Relaxed structures: P21/c MoO2(010) on Fm-3m Ca(100)

3 cells of MoO2(010) on 5 of Ca(100), with [001] along [001]; the film is strained by −1.4% and −3.3% in the plane and +2.6% along its normal. The learned potential PET-MAD placed the film on the substrate, for up to three pairs of terminations. DFT then relaxed up to 6 Å on each side of the interface, with the rest of the substrate held and the rest of the film rigid, and the same atoms of each slab alone.

The interface (25 Ca, 30 Mo and 60 O atoms), relaxed in r2SCAN+rVV10:
115
Lattice="3.928 3.928 0 -11.7839 7.8559 0 0 0 38.4" pbc="T T F"
Ca -3.929 3.919 6.709
Ca -0.001 3.919 6.709
Ca -7.857 7.847 6.709
Ca -3.929 7.847 6.709
Ca -7.857 11.775 6.709
Ca -1.967 1.96 9.393
Ca 1.961 1.96 9.393
Ca -5.895 5.888 9.393
Ca -1.967 5.888 9.393
Ca -5.895 9.816 9.393
Ca 0 0 12.153
Ca -3.928 3.928 12.153
Ca 0 3.928 12.153
Ca -7.856 7.856 12.153
Ca -3.928 7.856 12.153
Ca -5.877 5.808 14.787
Ca -5.934 9.867 14.809
Ca -1.942 5.868 14.898
Ca 1.886 2.003 15.013
Ca -2.02 1.989 15.212
Ca -4.113 7.799 17.522
Ca -7.618 7.68 17.609
Ca -7.832 11.443 18.106
Ca -4.141 4.441 18.252
Ca -0.195 4.051 18.51
O -2.278 3.482 18.648
O -8.239 9.35 18.933
O 0.579 1.565 19.132
O -5.823 8.012 19.062
O -3.494 6.391 19.184
O -0.672 6.166 19.252
Mo -2.813 2.553 20.27
Mo -9.576 9.205 20.437
Mo -2.039 6.985 20.533
Mo -4.326 7.78 20.511
Mo -7.183 8.43 20.515
Mo -0.655 1.691 20.712
O -4.289 3.873 21.28
O 1.011 2.557 21.507
O -1.452 3.285 21.476
O -5.542 9.1 21.471
O -8.066 9.833 21.533
O -6.794 4.533 21.585
O 0.419 5.279 21.844
O -4.862 6.505 21.787
O -10.095 7.898 21.83
O -2.346 5.756 21.909
O -7.518 7.12 21.885
O 2.903 4.393 22.035
Mo -4.015 5.084 22.909
Mo -9.205 6.469 22.928
Mo 1.21 3.828 22.977
Mo -1.056 4.556 22.996
Mo -6.317 5.843 23.006
Mo -7.582 11.071 23.043
O 2.497 2.54 23.947
O -2.77 3.827 23.903
O -0.273 3.087 24.048
O -5.479 4.372 24.029
O -4.052 9.112 23.956
O -6.748 9.619 24.049
O 1.727 5.027 24.404
O -3.518 6.337 24.362
O -8.732 7.68 24.371
O 0.524 0.58 24.502
O -0.792 5.815 24.483
O -6.023 7.126 24.475
Mo -3.031 2.574 25.423
Mo -4.34 7.811 25.423
Mo -9.578 9.121 25.423
Mo -0.714 1.853 25.486
Mo -2.024 7.09 25.486
Mo -7.261 8.399 25.486
O 0.973 2.539 26.454
O -1.549 3.306 26.538
O -4.264 3.848 26.454
O -6.786 4.615 26.538
O -5.574 9.085 26.454
O -8.095 9.853 26.538
O 0.424 5.284 26.904
O -4.813 6.594 26.904
O -10.05 7.903 26.904
O 2.931 4.513 27.004
O -2.306 5.823 27.004
O -7.543 7.132 27.004
Mo 1.251 3.813 27.891
Mo -3.986 5.122 27.891
Mo -9.223 6.431 27.891
Mo -1.077 4.511 27.952
Mo -6.314 5.82 27.952
Mo -7.623 11.057 27.952
O 2.48 2.516 28.983
O -0.238 3.064 29.046
O -2.757 3.825 28.983
O -5.476 4.374 29.046
O -4.067 9.063 28.983
O -6.785 9.611 29.046
O 1.708 4.958 29.516
O -3.53 6.268 29.516
O -8.767 7.577 29.516
O -0.821 5.704 29.567
O -6.058 7.014 29.567
O -11.295 8.323 29.567
Mo -3.094 2.589 30.341
Mo -4.404 7.826 30.341
Mo -9.641 9.136 30.341
Mo -0.664 1.887 30.413
Mo -1.973 7.124 30.413
Mo -7.21 8.434 30.413
O 0.871 2.053 31.549
O -4.367 3.362 31.549
O -5.676 8.6 31.549
O -1.872 2.371 31.789
O -3.181 7.608 31.789
O -8.418 8.917 31.789

The strained slab of P21/c MoO2(010) alone (30 Mo and 60 O atoms), relaxed in r2SCAN+rVV10:
90
Lattice="3.928 3.928 0 -11.7839 7.8559 0 0 0 25.92" pbc="T T F"
O 0.6 1.386 6.777
O -1.974 2.043 6.77
O -0.71 6.623 6.777
O -3.284 7.281 6.77
O -5.947 7.932 6.777
O -8.521 8.59 6.77
Mo -0.622 2.029 8.123
Mo -3.206 2.772 8.059
Mo -1.931 7.266 8.123
Mo -4.516 8.009 8.059
Mo -7.168 8.575 8.123
Mo -9.753 9.318 8.059
O 0.988 3.01 8.711
O -4.249 4.32 8.711
O -5.558 9.557 8.711
O -1.548 3.635 8.778
O -6.785 4.944 8.778
O -8.094 10.181 8.777
O -0.988 0.811 9.504
O 0.375 5.556 9.454
O -2.297 6.049 9.504
O -4.862 6.865 9.454
O -7.535 7.358 9.504
O -10.099 8.174 9.454
Mo 1.2 4.021 10.471
Mo -1.109 4.686 10.519
Mo -4.037 5.33 10.471
Mo -6.346 5.995 10.519
Mo -9.274 6.639 10.471
Mo -7.655 11.232 10.52
O 2.429 2.66 11.376
O -2.809 3.969 11.376
O -4.118 9.207 11.376
O -0.292 3.181 11.476
O -5.529 4.491 11.476
O -6.839 9.728 11.476
O 1.674 5.158 11.922
O -3.564 6.467 11.922
O -8.801 7.777 11.922
O 0.471 0.695 11.998
O -0.838 5.932 11.998
O -6.075 7.241 11.998
Mo -3.075 2.725 12.927
Mo -4.385 7.962 12.927
Mo -9.622 9.271 12.927
Mo -0.759 2.003 12.99
Mo -2.068 7.241 12.99
Mo -7.305 8.55 12.99
O 0.928 2.69 13.959
O -1.593 3.457 14.043
O -4.309 3.999 13.959
O -6.83 4.766 14.043
O -5.618 9.236 13.959
O -8.14 10.003 14.043
O 0.38 5.435 14.409
O -4.857 6.745 14.409
O -10.095 8.054 14.409
O -1.041 0.736 14.508
O -2.35 5.973 14.508
O -7.588 7.283 14.508
Mo 1.207 3.963 15.396
Mo -4.03 5.273 15.396
Mo -9.268 6.582 15.396
Mo -1.121 4.662 15.457
Mo -6.358 5.971 15.457
Mo -7.668 11.208 15.457
O 2.436 2.667 16.487
O -2.802 3.976 16.487
O -4.111 9.214 16.487
O -0.283 3.215 16.55
O -5.52 4.524 16.55
O -6.829 9.762 16.55
O 1.663 5.109 17.02
O -3.574 6.418 17.02
O -8.811 7.728 17.02
O 0.444 0.618 17.072
O -0.865 5.855 17.072
O -6.103 7.164 17.072
Mo -3.139 2.74 17.846
Mo -4.448 7.977 17.846
Mo -9.685 9.287 17.846
Mo -0.708 2.038 17.918
Mo -2.017 7.275 17.918
Mo -7.255 8.585 17.918
O 0.826 2.204 19.053
O -4.411 3.513 19.053
O -5.72 8.75 19.053
O -1.916 2.522 19.294
O -3.225 7.759 19.294
O -8.463 9.068 19.294
